Relaxed structures from a DFT study of Cl at the coincidence interface of Cu(111) with Ti(0001)

They can include metastable forms and reference structures, such as a clean host or a free molecule. Learned potentials proposed many of the starting structures, and made any amorphous part.

A slab (ClCu84Ti36, net moment 9 μB), relaxed in r2SCAN with the first 21 atoms held:
121
Lattice="7.5846 4.379 0 -7.5846 4.379 0 0 0 34.55" pbc="T T F"
Ti -0.796 1.485 13.37
Ti -3.325 2.944 13.371
Ti 1.732 2.944 13.371
Ti -5.853 4.404 13.387
Ti -0.796 4.404 13.387
Ti 4.26 4.404 13.387
Ti -3.324 5.863 13.37
Ti 1.732 5.863 13.37
Ti -0.796 7.323 13.371
Cu -2.06 2.221 15.617
Cu 0.474 2.211 15.617
Cu 2.997 2.221 15.617
Cu -3.33 4.401 15.617
Cu 1.726 4.401 15.617
Cu 6.783 4.401 15.617
Cu -2.054 6.59 15.617
Cu 0.468 6.6 15.617
Cu 3.002 6.59 15.617
Cu -5.853 4.404 15.825
Cu -0.796 4.404 15.825
Cu 4.26 4.404 15.825
Cl -0.788 7.322 4.567
Ti 0.048 0.045 6.423
Ti 5.083 2.937 6.41
Ti 0.057 5.844 6.423
Ti 2.572 1.489 6.496
Ti 0.051 2.94 6.487
Ti 2.569 4.397 6.497
Ti -2.489 1.5 6.563
Ti -4.994 2.938 6.551
Ti -2.494 4.386 6.563
Ti -0.801 7.322 8.646
Ti -0.778 1.487 8.703
Ti 1.727 2.942 8.693
Ti -5.86 4.41 8.695
Ti -0.779 4.4 8.698
Ti 4.258 4.382 8.695
Ti -3.329 5.883 8.7
Ti 1.726 5.852 8.701
Ti -3.331 2.942 8.752
Ti 0.038 2.96 11.145
Ti 5.097 2.959 11.132
Ti -7.519 4.401 11.134
Ti 2.595 4.402 11.145
Ti -5.018 5.845 11.145
Ti 0.037 5.848 11.134
Ti -2.488 1.463 11.157
Ti -5.024 2.959 11.157
Ti -2.46 4.406 11.157
Cu -0.792 1.486 17.743
Cu -3.32 5.865 17.743
Cu 1.736 5.865 17.743
Cu 1.736 1.506 17.784
Cu -4.569 3.666 17.784
Cu -2.073 3.666 17.786
Cu 0.488 3.666 17.784
Cu 2.983 3.666 17.786
Cu 5.544 3.666 17.784
Cu -0.792 5.885 17.784
Cu 4.264 5.885 17.784
Cu 0.455 8.045 17.786
Cu 0.47 0.758 19.835
Cu -0.792 2.943 19.835
Cu 4.265 2.943 19.835
Cu -4.582 5.137 19.835
Cu -2.058 5.137 19.836
Cu 0.474 5.137 19.835
Cu 2.998 5.137 19.835
Cu 5.53 5.137 19.835
Cu 1.736 7.322 19.835
Cu -3.321 2.947 19.853
Cu 1.736 2.946 19.853
Cu -0.792 7.325 19.853
Cu -2.056 2.215 21.907
Cu 0.47 2.215 21.906
Cu 3.001 2.215 21.907
Cu -5.849 4.405 21.902
Cu -3.321 4.407 21.907
Cu -0.793 4.405 21.902
Cu 1.735 4.407 21.907
Cu 4.264 4.405 21.902
Cu 6.792 4.407 21.907
Cu -2.058 6.594 21.906
Cu 0.473 6.594 21.907
Cu 2.998 6.594 21.906
Cu -0.79 1.488 23.972
Cu 1.738 1.488 23.97
Cu -4.582 3.678 23.97
Cu -2.054 3.677 23.97
Cu 0.474 3.678 23.97
Cu 3.002 3.677 23.97
Cu 5.53 3.678 23.97
Cu -3.318 5.867 23.972
Cu -0.79 5.867 23.97
Cu 1.738 5.867 23.972
Cu 4.266 5.867 23.97
Cu 0.474 8.056 23.97
Cu 0.477 0.76 26.03
Cu -3.315 2.949 26.03
Cu -0.787 2.949 26.03
Cu 1.741 2.949 26.03
Cu 4.269 2.949 26.03
Cu -4.579 5.139 26.03
Cu -2.051 5.139 26.03
Cu 0.477 5.139 26.03
Cu 3.005 5.139 26.03
Cu 5.533 5.139 26.03
Cu -0.787 7.328 26.03
Cu 1.741 7.328 26.03
Cu -2.051 2.219 28.072
Cu 0.477 2.219 28.072
Cu 3.005 2.219 28.072
Cu -5.844 4.409 28.072
Cu -3.315 4.409 28.072
Cu -0.787 4.409 28.072
Cu 1.741 4.409 28.072
Cu 4.269 4.409 28.072
Cu 6.797 4.409 28.072
Cu -2.051 6.598 28.072
Cu 0.477 6.598 28.072
Cu 3.005 6.598 28.072

A slab (ClCu84Ti36, net moment 9.8 μB), relaxed in r2SCAN with the first 21 atoms held:
121
Lattice="7.5846 4.379 0 -7.5846 4.379 0 0 0 34.55" pbc="T T F"
Ti -0.796 1.485 13.37
Ti -3.325 2.944 13.371
Ti 1.732 2.944 13.371
Ti -5.853 4.404 13.387
Ti -0.796 4.404 13.387
Ti 4.26 4.404 13.387
Ti -3.324 5.863 13.37
Ti 1.732 5.863 13.37
Ti -0.796 7.323 13.371
Cu -2.06 2.221 15.617
Cu 0.474 2.211 15.617
Cu 2.997 2.221 15.617
Cu -3.33 4.401 15.617
Cu 1.726 4.401 15.617
Cu 6.783 4.401 15.617
Cu -2.054 6.59 15.617
Cu 0.468 6.6 15.617
Cu 3.002 6.59 15.617
Cu -5.853 4.404 15.825
Cu -0.796 4.404 15.825
Cu 4.26 4.404 15.825
Ti -2.479 1.486 6.496
Ti -5.008 2.94 6.492
Ti 0.049 2.939 6.492
Ti -7.54 4.403 6.496
Ti -2.484 4.403 6.496
Ti 2.572 4.403 6.497
Ti -5.008 5.865 6.496
Ti 0.049 5.865 6.496
Ti -2.479 7.318 6.492
Ti -0.795 1.485 8.696
Ti -3.326 2.943 8.696
Ti 1.73 2.942 8.696
Ti -5.851 4.401 8.691
Ti -0.795 4.401 8.69
Ti 4.262 4.401 8.69
Ti -3.323 5.865 8.696
Ti 1.733 5.864 8.696
Ti -0.798 7.321 8.696
Ti -2.491 1.467 11.146
Ti -5.018 2.959 11.146
Ti 0.039 2.959 11.145
Ti 5.096 2.959 11.145
Ti -7.519 4.401 11.146
Ti -2.463 4.402 11.146
Ti 2.594 4.401 11.146
Ti -5.019 5.846 11.146
Ti 0.038 5.846 11.146
Cu -0.792 1.486 17.743
Cu -3.321 5.865 17.743
Cu 1.736 5.865 17.744
Cu 1.736 1.505 17.784
Cu -4.569 3.667 17.784
Cu -2.073 3.667 17.789
Cu 0.488 3.666 17.785
Cu 2.983 3.666 17.784
Cu 5.544 3.666 17.784
Cu -0.792 5.884 17.785
Cu 4.265 5.884 17.784
Cu 0.455 8.045 17.784
Cu 0.47 0.758 19.835
Cu -0.79 2.942 19.836
Cu 4.264 2.943 19.835
Cu -4.583 5.138 19.837
Cu -2.058 5.139 19.836
Cu 0.475 5.138 19.836
Cu 2.999 5.137 19.834
Cu 5.53 5.136 19.837
Cu 1.737 7.324 19.834
Cu -3.322 2.946 19.854
Cu 1.736 2.948 19.852
Cu -0.791 7.325 19.852
Cu -2.055 2.217 21.904
Cu 0.475 2.214 21.908
Cu 3.001 2.216 21.907
Cu -5.848 4.405 21.902
Cu -3.319 4.407 21.904
Cu -0.792 4.405 21.899
Cu 1.737 4.407 21.907
Cu 4.264 4.406 21.902
Cu 6.793 4.407 21.907
Cu -2.057 6.599 21.908
Cu 0.473 6.595 21.907
Cu 2.995 6.592 21.908
Cu -0.79 1.493 23.969
Cu 1.748 1.483 23.978
Cu -4.577 3.677 23.967
Cu -2.053 3.678 23.971
Cu 0.471 3.676 23.967
Cu 3.004 3.678 23.968
Cu 5.531 3.689 23.978
Cu -3.313 5.864 23.969
Cu -0.793 5.865 23.967
Cu 1.731 5.862 23.981
Cu 4.268 5.872 23.967
Cu 0.475 8.057 23.968
Cu 0.476 0.761 26.015
Cu 4.27 2.947 26.015
Cu -3.306 2.954 26.047
Cu -0.794 2.955 26.048
Cu 1.739 2.952 26.014
Cu -2.05 5.13 26.048
Cu 3.01 5.14 26.015
Cu -0.785 7.325 26.014
Cu 1.745 7.331 26.015
Cu -4.558 5.129 26.052
Cu 0.458 5.128 26.051
Cu 5.535 5.162 26.052
Cu 0.512 2.201 28.041
Cu -2.05 6.637 28.041
Cu 2.973 6.58 28.041
Cu -2.049 2.165 28.125
Cu 3.004 2.235 28.059
Cu -5.856 4.405 28.06
Cu -3.361 4.438 28.125
Cu -0.738 4.437 28.125
Cu 1.757 4.405 28.06
Cu 4.26 4.4 28.059
Cu 6.81 4.4 28.059
Cu 0.481 6.614 28.06
Cl -2.05 3.679 29.938

A slab (ClCu83Ti36, net moment 8.7 μB), relaxed in r2SCAN with the first 21 atoms held:
120
Lattice="7.5846 4.379 0 -7.5846 4.379 0 0 0 34.55" pbc="T T F"
Ti -0.796 1.485 13.37
Ti -3.325 2.944 13.371
Ti 1.732 2.944 13.371
Ti -5.853 4.404 13.387
Ti -0.796 4.404 13.387
Ti 4.26 4.404 13.387
Ti -3.324 5.863 13.37
Ti 1.732 5.863 13.37
Ti -0.796 7.323 13.371
Cu -2.06 2.221 15.617
Cu 0.474 2.211 15.617
Cu 2.997 2.221 15.617
Cu -3.33 4.401 15.617
Cu 1.726 4.401 15.617
Cu 6.783 4.401 15.617
Cu -2.054 6.59 15.617
Cu 0.468 6.6 15.617
Cu 3.002 6.59 15.617
Cu -5.853 4.404 15.825
Cu -0.796 4.404 15.825
Cu 4.26 4.404 15.825
Cl 0.892 1.477 4.625
Ti 0.026 2.978 6.431
Ti -7.565 4.367 6.436
Ti -4.968 5.866 6.437
Ti -2.511 1.487 6.54
Ti -4.993 2.912 6.538
Ti -2.487 4.402 6.525
Ti 2.584 4.429 6.54
Ti 0.049 5.866 6.524
Ti -2.482 7.322 6.521
Ti -0.782 1.486 8.67
Ti -3.324 2.947 8.729
Ti 1.722 2.931 8.671
Ti -5.857 4.413 8.666
Ti -0.789 4.391 8.702
Ti 4.263 4.399 8.721
Ti -3.336 5.864 8.708
Ti 1.728 5.864 8.729
Ti -0.792 7.333 8.708
Ti -5.021 2.964 11.149
Ti 0.04 2.957 11.13
Ti -7.517 4.405 11.131
Ti -5.022 5.845 11.131
Ti -2.485 1.466 11.15
Ti 5.095 2.959 11.153
Ti -2.462 4.402 11.153
Ti 2.592 4.396 11.15
Ti 0.036 5.846 11.153
Cu -0.793 1.486 17.743
Cu -3.321 5.864 17.742
Cu 1.735 5.865 17.742
Cu 1.735 1.505 17.785
Cu -4.569 3.666 17.783
Cu -2.074 3.666 17.786
Cu 0.487 3.666 17.785
Cu 2.982 3.666 17.787
Cu 5.543 3.665 17.783
Cu -0.793 5.885 17.783
Cu 4.263 5.884 17.784
Cu 0.455 8.045 17.786
Cu 0.47 0.759 19.838
Cu -0.792 2.943 19.838
Cu 4.263 2.942 19.834
Cu -4.582 5.137 19.836
Cu -2.057 5.136 19.835
Cu 0.473 5.138 19.836
Cu 2.996 5.137 19.835
Cu 5.529 5.136 19.835
Cu 1.736 7.324 19.835
Cu -3.32 2.945 19.853
Cu 1.734 2.946 19.856
Cu -0.793 7.327 19.852
Cu -2.055 2.213 21.908
Cu 0.47 2.215 21.913
Cu 2.999 2.214 21.908
Cu -5.848 4.407 21.904
Cu -3.319 4.405 21.903
Cu -0.791 4.405 21.904
Cu 1.733 4.407 21.908
Cu 4.26 4.404 21.899
Cu 6.79 4.409 21.908
Cu -2.059 6.595 21.903
Cu 0.472 6.598 21.903
Cu 2.998 6.594 21.903
Cu -0.786 1.49 23.982
Cu 1.737 1.489 23.98
Cu -4.578 3.68 23.966
Cu -2.046 3.674 23.969
Cu 0.475 3.676 23.98
Cu 2.997 3.674 23.97
Cu 5.528 3.679 23.966
Cu -3.316 5.863 23.967
Cu -0.786 5.869 23.966
Cu 1.736 5.87 23.967
Cu 4.266 5.863 23.966
Cu 0.475 8.065 23.969
Cu -3.313 2.95 26.016
Cu 4.266 2.95 26.016
Cu -4.588 5.143 26.026
Cu -2.051 5.135 26.016
Cu 0.477 5.129 26.026
Cu 3.005 5.135 26.016
Cu 5.542 5.144 26.026
Cu -0.786 7.33 26.016
Cu 1.738 7.33 26.016
Cu 0.478 0.783 26.065
Cu -0.767 2.938 26.065
Cu 1.721 2.938 26.064
Cu -2.077 2.218 28.037
Cu 3.028 2.217 28.037
Cu -5.83 4.387 28.039
Cu -0.799 4.431 28.038
Cu 1.751 4.431 28.037
Cu 6.783 4.387 28.037
Cu -3.314 4.407 28.066
Cu 4.266 4.407 28.065
Cu -2.052 6.598 28.072
Cu 0.476 6.601 28.066
Cu 3.004 6.598 28.072

A slab (ClCu84Ti36, net moment 9.8 μB), relaxed in r2SCAN with the first 21 atoms held:
121
Lattice="7.5846 4.379 0 -7.5846 4.379 0 0 0 34.55" pbc="T T F"
Ti -0.796 1.485 13.37
Ti -3.325 2.944 13.371
Ti 1.732 2.944 13.371
Ti -5.853 4.404 13.387
Ti -0.796 4.404 13.387
Ti 4.26 4.404 13.387
Ti -3.324 5.863 13.37
Ti 1.732 5.863 13.37
Ti -0.796 7.323 13.371
Cu -2.06 2.221 15.617
Cu 0.474 2.211 15.617
Cu 2.997 2.221 15.617
Cu -3.33 4.401 15.617
Cu 1.726 4.401 15.617
Cu 6.783 4.401 15.617
Cu -2.054 6.59 15.617
Cu 0.468 6.6 15.617
Cu 3.002 6.59 15.617
Cu -5.853 4.404 15.825
Cu -0.796 4.404 15.825
Cu 4.26 4.404 15.825
Ti -2.479 1.486 6.495
Ti -5.008 2.939 6.492
Ti 0.048 2.939 6.491
Ti -7.54 4.402 6.495
Ti -2.485 4.403 6.496
Ti 2.572 4.402 6.496
Ti -5.008 5.865 6.495
Ti 0.048 5.865 6.495
Ti -2.479 7.318 6.491
Ti -0.794 1.486 8.696
Ti -3.326 2.943 8.695
Ti 1.73 2.942 8.696
Ti -5.851 4.401 8.69
Ti -0.795 4.401 8.69
Ti 4.262 4.401 8.69
Ti -3.323 5.865 8.696
Ti 1.733 5.864 8.696
Ti -0.798 7.322 8.695
Ti -2.491 1.467 11.146
Ti -5.018 2.959 11.145
Ti 0.039 2.959 11.145
Ti 5.095 2.959 11.145
Ti -7.519 4.401 11.146
Ti -2.463 4.402 11.146
Ti 2.594 4.401 11.146
Ti -5.019 5.846 11.146
Ti 0.037 5.846 11.146
Cu -0.792 1.486 17.744
Cu -3.32 5.866 17.743
Cu 1.735 5.865 17.742
Cu 1.736 1.505 17.786
Cu -4.569 3.666 17.784
Cu -2.074 3.666 17.785
Cu 0.488 3.666 17.784
Cu 2.983 3.666 17.785
Cu 5.544 3.666 17.784
Cu -0.792 5.884 17.783
Cu 4.264 5.885 17.783
Cu 0.455 8.045 17.787
Cu 0.47 0.758 19.836
Cu -0.792 2.945 19.836
Cu 4.264 2.943 19.835
Cu -4.581 5.137 19.836
Cu -2.058 5.137 19.833
Cu 0.474 5.138 19.836
Cu 2.998 5.138 19.833
Cu 5.529 5.137 19.835
Cu 1.737 7.322 19.836
Cu -3.32 2.947 19.854
Cu 1.736 2.948 19.854
Cu -0.793 7.325 19.854
Cu -2.055 2.215 21.905
Cu 0.47 2.216 21.906
Cu 3 2.215 21.905
Cu -5.849 4.406 21.902
Cu -3.319 4.406 21.907
Cu -0.793 4.409 21.902
Cu 1.735 4.41 21.907
Cu 4.261 4.404 21.902
Cu 6.792 4.408 21.906
Cu -2.061 6.593 21.907
Cu 0.472 6.596 21.905
Cu 3.001 6.593 21.906
Cu -0.787 1.487 23.975
Cu 1.735 1.486 23.973
Cu -4.581 3.677 23.968
Cu -2.047 3.674 23.97
Cu 0.474 3.679 23.968
Cu 2.995 3.674 23.971
Cu 5.529 3.677 23.968
Cu -3.325 5.863 23.973
Cu -0.79 5.875 23.971
Cu 1.739 5.875 23.972
Cu 4.273 5.863 23.97
Cu 0.474 8.06 23.973
Cu -3.311 2.947 26.012
Cu -0.774 2.942 26.044
Cu 1.728 2.941 26.044
Cu 4.265 2.947 26.013
Cu -4.594 5.133 26.044
Cu -2.051 5.14 26.009
Cu 0.477 5.144 26.012
Cu 3.006 5.139 26.009
Cu 5.548 5.132 26.045
Cu -0.786 7.345 26.045
Cu 1.741 7.344 26.044
Cu 0.477 0.76 26.059
Cu -2.08 2.237 28.048
Cu 3.034 2.237 28.049
Cu 0.477 6.566 28.048
Cu 0.476 2.266 28.127
Cu -5.805 4.386 28.126
Cu -3.302 4.408 28.055
Cu -0.793 4.423 28.055
Cu 1.747 4.422 28.055
Cu 4.255 4.408 28.056
Cu 6.759 4.387 28.128
Cu -2.059 6.588 28.056
Cu 3.013 6.587 28.055
Cl 0.478 0.763 29.956
